Relaxed structures: Pm-3m HfIr3(100) on Fm-3m YN(100)

4 cells of HfIr3(100) on 5 of YN(100), with [001] along [01-3]; the film is strained by −1.6% and −1.6% in the plane and +1.4% along its normal. The learned potential PET-MAD placed the film on the substrate, for up to three pairs of terminations. DFT then relaxed up to 6 Å on each side of the interface, with the rest of the substrate held and the rest of the film rigid, and the same atoms of each slab alone.

The interface (12 Hf, 36 Ir, 50 N and 50 Y atoms), relaxed in r2SCAN+rVV10:
148
Lattice="3.4554 6.9108 0 -6.9108 3.4554 0 0 0 48" pbc="T T F"
Y -1.728 1.726 6.77
N -3.46 3.452 6.807
N -0.005 3.452 6.807
Y -5.183 5.181 6.77
Y -1.728 5.181 6.77
Y 1.728 5.181 6.77
N -3.46 6.907 6.807
N -0.005 6.907 6.807
N 3.451 6.907 6.807
Y -1.728 8.636 6.77
N -1.733 1.727 9.134
N -5.188 5.182 9.134
N -1.733 5.182 9.134
N 1.723 5.182 9.134
N -1.733 8.638 9.134
Y -6.907 3.456 9.152
Y -3.452 3.456 9.152
Y 0.003 3.456 9.152
Y -3.452 6.911 9.152
Y 0.003 6.911 9.152
N 0 0 11.604
Y -1.728 1.728 11.604
N -3.455 3.455 11.604
N 0 3.455 11.604
Y -5.183 5.183 11.604
Y -1.728 5.183 11.604
Y 1.728 5.183 11.604
N -3.455 6.911 11.604
N 0 6.911 11.604
Y -1.728 8.639 11.604
Y 0 0 14.048
N -1.728 1.728 14.048
Y -3.455 3.455 14.048
Y 0 3.455 14.048
N -5.183 5.183 14.048
N -1.728 5.183 14.048
N 1.728 5.183 14.048
Y -3.455 6.911 14.048
Y 0 6.911 14.048
N -1.728 8.639 14.048
N 0 0 16.491
Y -1.728 1.728 16.491
N -3.455 3.455 16.491
N 0 3.455 16.491
Y -5.183 5.183 16.491
Y -1.728 5.183 16.491
Y 1.728 5.183 16.491
N -3.455 6.911 16.491
N 0 6.911 16.491
Y -1.728 8.639 16.491
Y 0 0 18.934
N -1.728 1.728 18.934
Y -3.455 3.455 18.934
Y 0 3.455 18.934
N -5.183 5.183 18.934
N -1.728 5.183 18.934
N 1.728 5.183 18.934
Y -3.455 6.911 18.934
Y 0 6.911 18.934
N -1.728 8.639 18.934
N 0 0 21.378
Y -1.728 1.728 21.378
N -3.455 3.455 21.378
N 0 3.455 21.378
Y -5.183 5.183 21.378
Y -1.728 5.183 21.378
Y 1.728 5.183 21.378
N -3.455 6.911 21.378
N 0 6.911 21.378
Y -1.728 8.639 21.378
Y 0 0 23.821
N -1.728 1.728 23.821
Y -3.455 3.455 23.821
Y 0 3.455 23.821
N -5.183 5.183 23.821
N -1.728 5.183 23.821
N 1.728 5.183 23.821
Y -3.455 6.911 23.821
Y 0 6.911 23.821
N -1.728 8.639 23.821
N 0 -0.001 26.246
Y -1.728 5.183 26.249
Y -1.731 1.723 26.264
N -3.465 3.447 26.261
N 0.008 3.445 26.261
Y -5.187 5.186 26.263
Y 1.732 5.179 26.264
N -3.463 6.92 26.261
N 0.01 6.918 26.261
Y -1.724 8.642 26.263
N -1.728 5.182 28.52
N -1.719 1.682 28.643
N -5.227 5.173 28.644
N 1.772 5.19 28.643
N -1.736 8.681 28.643
Y -0.02 3.427 28.676
Y -3.483 3.475 28.676
Y -3.436 6.938 28.676
Y 0.028 6.891 28.676
Y -3.455 10.365 28.654
Ir -1.422 1.508 30.911
Ir -5.398 4.873 30.913
Ir 1.941 5.483 30.91
Ir -2.032 8.848 30.912
Ir -2.865 3.649 31.378
Ir -0.199 4.04 31.379
Ir -3.255 6.314 31.377
Ir -0.591 6.704 31.378
Hf -3.456 10.358 32.932
Hf -5.181 6.903 33.176
Hf 0.001 8.631 33.176
Ir -0.908 2.534 33.331
Ir -4.369 4.356 33.331
Ir 0.914 5.993 33.33
Ir -2.545 7.816 33.331
Hf -1.728 5.175 33.364
Ir 0.805 1.722 35.221
Ir -5.18 2.643 35.221
Ir 1.726 7.707 35.221
Ir -4.259 8.628 35.221
Ir -2.572 3.415 35.266
Ir 0.032 4.33 35.267
Ir -3.487 6.02 35.267
Ir -0.882 6.934 35.267
Hf -1.728 5.175 37.226
Hf -5.184 6.903 37.226
Hf -0.001 8.63 37.226
Hf -3.456 10.358 37.226
Ir -0.863 2.584 37.265
Ir -4.318 4.311 37.265
Ir 0.865 6.039 37.265
Ir -2.59 7.767 37.265
Ir -2.588 3.444 39.251
Ir 0.005 4.311 39.253
Ir -6.043 5.171 39.251
Ir -3.45 6.038 39.253
Ir -0.86 6.899 39.251
Ir 1.733 7.766 39.253
Ir -4.316 8.627 39.251
Ir -1.723 9.494 39.253
Ir -0.859 2.58 41.192
Ir -4.315 4.307 41.192
Hf -1.727 5.174 41.21
Ir 0.869 6.035 41.192
Hf -5.182 6.902 41.21
Ir -2.587 7.763 41.192
Hf 0.001 8.629 41.21
Hf -3.454 10.357 41.21

The strained slab of Pm-3m HfIr3(100) alone (12 Hf and 36 Ir atoms), relaxed in r2SCAN+rVV10:
48
Lattice="3.4554 6.9108 0 -6.9108 3.4554 0 0 0 23.04" pbc="T T F"
Ir -2.591 3.44 6.554
Ir 0 4.304 6.553
Ir -6.047 5.168 6.554
Ir -3.456 6.031 6.553
Ir -0.863 6.895 6.554
Ir 1.727 7.759 6.553
Ir -4.319 8.623 6.554
Ir -1.728 9.487 6.553
Ir -0.864 2.576 8.493
Ir -4.319 4.304 8.493
Hf -1.728 5.168 8.519
Ir 0.864 6.032 8.493
Hf -5.183 6.896 8.519
Ir -2.592 7.759 8.493
Hf 0 8.623 8.519
Hf -3.456 10.351 8.519
Ir -2.592 3.44 10.497
Ir 0 4.304 10.497
Ir -6.047 5.168 10.497
Ir -3.456 6.032 10.497
Ir -0.864 6.895 10.497
Ir 1.727 7.76 10.497
Ir -4.319 8.623 10.497
Ir -1.728 9.487 10.497
Ir -0.864 2.577 12.5
Ir -4.319 4.304 12.5
Hf -1.73 5.168 12.462
Ir 0.864 6.032 12.5
Hf -5.185 6.896 12.462
Ir -2.591 7.76 12.5
Hf -0.002 8.623 12.462
Hf -3.457 10.351 12.462
Ir -2.589 3.437 14.487
Ir 0.004 4.303 14.488
Ir -6.044 5.165 14.487
Ir -3.451 6.031 14.488
Ir -0.861 6.892 14.487
Ir 1.732 7.759 14.488
Ir -4.317 8.62 14.487
Ir -1.724 9.487 14.488
Ir -0.86 2.573 16.427
Ir -4.316 4.3 16.427
Hf -1.728 5.167 16.446
Ir 0.867 6.028 16.427
Hf -5.183 6.895 16.446
Ir -2.588 7.756 16.427
Hf 0 8.622 16.446
Hf -3.456 10.35 16.446

The interface (12 Hf, 36 Ir, 50 N and 50 Y atoms), relaxed in r2SCAN+rVV10:
148
Lattice="3.4554 6.9108 0 -6.9108 3.4554 0 0 0 48" pbc="T T F"
Y -1.728 1.726 6.804
N -3.46 3.452 6.841
N -0.005 3.452 6.841
Y -5.183 5.181 6.804
Y -1.728 5.181 6.804
Y 1.728 5.181 6.804
N -3.46 6.907 6.841
N -0.005 6.907 6.841
N 3.451 6.907 6.841
Y -1.728 8.636 6.804
N -1.733 1.727 9.168
Y -6.907 3.456 9.185
Y -3.452 3.456 9.185
Y 0.003 3.456 9.185
N -5.188 5.182 9.168
N -1.733 5.182 9.168
N 1.723 5.182 9.168
Y -3.452 6.911 9.185
Y 0.003 6.911 9.185
N -1.733 8.638 9.168
N 0 0 11.639
Y -1.728 1.728 11.639
N -3.455 3.455 11.639
N 0 3.455 11.639
Y -5.183 5.183 11.639
Y -1.728 5.183 11.639
Y 1.728 5.183 11.639
N -3.455 6.911 11.639
N 0 6.911 11.639
Y -1.728 8.639 11.639
Y 0 0 14.082
N -1.728 1.728 14.082
Y -3.455 3.455 14.082
Y 0 3.455 14.082
N -5.183 5.183 14.082
N -1.728 5.183 14.082
N 1.728 5.183 14.082
Y -3.455 6.911 14.082
Y 0 6.911 14.082
N -1.728 8.639 14.082
N 0 0 16.525
Y -1.728 1.728 16.525
N -3.455 3.455 16.525
N 0 3.455 16.525
Y -5.183 5.183 16.525
Y -1.728 5.183 16.525
Y 1.728 5.183 16.525
N -3.455 6.911 16.525
N 0 6.911 16.525
Y -1.728 8.639 16.525
Y 0 0 18.968
N -1.728 1.728 18.968
Y -3.455 3.455 18.968
Y 0 3.455 18.968
N -5.183 5.183 18.968
N -1.728 5.183 18.968
N 1.728 5.183 18.968
Y -3.455 6.911 18.968
Y 0 6.911 18.968
N -1.728 8.639 18.968
N 0 0 21.412
Y -1.728 1.728 21.412
N -3.455 3.455 21.412
N 0 3.455 21.412
Y -5.183 5.183 21.412
Y -1.728 5.183 21.412
Y 1.728 5.183 21.412
N -3.455 6.911 21.412
N 0 6.911 21.412
Y -1.728 8.639 21.412
Y 0 0 23.855
N -1.728 1.728 23.855
Y -3.455 3.455 23.855
Y 0 3.455 23.855
N -5.183 5.183 23.855
N -1.728 5.183 23.855
N 1.728 5.183 23.855
Y -3.455 6.911 23.855
Y 0 6.911 23.855
N -1.728 8.639 23.855
Y -1.727 1.729 26.268
N -3.462 3.478 26.314
N -0.005 3.475 26.292
Y -5.191 5.184 26.296
Y -1.697 5.191 26.289
Y 1.698 5.176 26.288
N -3.455 6.911 26.265
N 0.006 6.893 26.293
Y -1.719 8.639 26.295
N -3.448 10.344 26.313
N -1.725 1.727 28.53
Y -3.454 6.912 28.575
Y -3.447 3.471 28.669
N -5.129 5.172 28.687
Y 3.449 6.896 28.668
N -1.777 8.652 28.685
Y -0.064 3.405 28.789
N 1.727 5.081 28.82
N -1.723 5.289 28.819
Y 0.066 6.962 28.784
Ir -4.729 5.367 30.823
Ir -2.171 8.461 30.823
Hf 1.883 4.679 31.042
Hf -1.875 5.694 31.039
Ir -0.738 3.367 31.56
Ir 0.75 7.012 31.554
Hf -0.006 0.725 31.662
Hf -3.439 2.743 31.662
Ir -3.448 6.917 33.179
Ir 0.007 5.191 33.293
Ir -1.722 1.733 33.44
Ir 0.962 2.615 33.389
Ir -5.177 3.462 33.447
Ir -2.56 4.383 33.422
Ir 2.574 5.994 33.422
Ir -0.947 7.762 33.388
Hf 0.012 0.883 35.393
Hf -3.454 2.584 35.393
Ir -0.84 3.466 35.393
Hf 1.734 4.312 35.388
Ir -4.296 5.194 35.373
Hf -1.721 6.066 35.387
Ir 0.854 6.912 35.394
Ir -2.601 8.639 35.372
Ir -1.721 1.734 37.38
Ir 0.871 2.597 37.379
Ir -5.176 3.462 37.38
Ir -2.584 4.325 37.379
Ir 0.007 5.19 37.38
Ir 2.599 6.052 37.379
Ir -3.448 6.917 37.38
Ir -0.857 7.78 37.379
Hf 0.006 0.871 39.344
Hf -3.449 2.599 39.344
Hf 1.734 4.327 39.344
Hf -1.721 6.054 39.344
Ir -0.858 3.462 39.383
Ir -4.313 5.19 39.383
Ir 0.87 6.918 39.383
Ir -2.585 8.645 39.383
Ir -1.719 1.73 41.278
Ir 0.872 2.599 41.277
Ir -5.174 3.458 41.278
Ir -2.584 4.327 41.277
Ir 0.009 5.186 41.278
Ir 2.599 6.054 41.277
Ir -3.447 6.913 41.278
Ir -0.856 7.782 41.277

The strained slab of Pm-3m HfIr3(100) alone (12 Hf and 36 Ir atoms), relaxed in r2SCAN+rVV10:
48
Lattice="3.4554 6.9108 0 -6.9108 3.4554 0 0 0 23.04" pbc="T T F"
Hf 0.009 0.874 6.64
Hf -3.447 2.601 6.64
Ir -0.854 3.464 6.617
Hf 1.736 4.329 6.64
Ir -4.308 5.191 6.617
Hf -1.719 6.057 6.64
Ir 0.875 6.919 6.617
Ir -2.582 8.647 6.617
Ir -1.718 1.737 8.562
Ir 0.874 2.6 8.562
Ir -5.173 3.464 8.562
Ir -2.582 4.328 8.562
Ir 0.01 5.192 8.562
Ir 2.601 6.056 8.562
Ir -3.446 6.92 8.562
Ir -0.854 7.783 8.562
Hf 0.01 0.873 10.573
Hf -3.446 2.601 10.573
Ir -0.854 3.465 10.552
Hf 1.737 4.328 10.573
Ir -4.309 5.192 10.552
Hf -1.718 6.056 10.573
Ir 0.874 6.92 10.552
Ir -2.582 8.648 10.552
Ir -1.718 1.737 12.547
Ir 0.874 2.6 12.547
Ir -5.173 3.465 12.547
Ir -2.582 4.328 12.547
Ir 0.01 5.193 12.547
Ir 2.602 6.055 12.547
Ir -3.446 6.92 12.547
Ir -0.854 7.783 12.547
Hf 0.009 0.875 14.511
Hf -3.446 2.602 14.511
Hf 1.737 4.33 14.511
Hf -1.718 6.058 14.511
Ir -0.855 3.465 14.55
Ir -4.31 5.193 14.55
Ir 0.873 6.921 14.55
Ir -2.583 8.648 14.55
Ir -1.716 1.733 16.445
Ir 0.875 2.602 16.444
Ir -5.172 3.461 16.445
Ir -2.581 4.33 16.444
Ir 0.012 5.189 16.445
Ir 2.602 6.058 16.444
Ir -3.444 6.917 16.445
Ir -0.853 7.785 16.444
